Relaxed structures from a DFT study of gaseous BHCl2; name: dichloroborane

They can include metastable forms and fragments. An ion may have rearranged or come apart. Learned potentials proposed many of the starting structures.

The cation of BHCl2 (1 B, 2 Cl and 1 H atoms, charge +1, doublet), relaxed in ωB97X-D3(BJ):
4
pbc="F F F"
B 0.022 -0.014 0.088
H -0.357 0.144 -1.151
Cl 1.408 0.9 0.24
Cl -1.073 -1.03 0.822

The anion of BHCl2 (1 B, 2 Cl and 1 H atoms, charge -1, doublet), relaxed in ωB97X-D3(BJ):
4
pbc="F F F"
B 0.219 -0.262 -0.166
H -0.183 -0.161 -1.296
Cl 1.058 1.289 0.447
Cl -1.093 -0.866 1.016
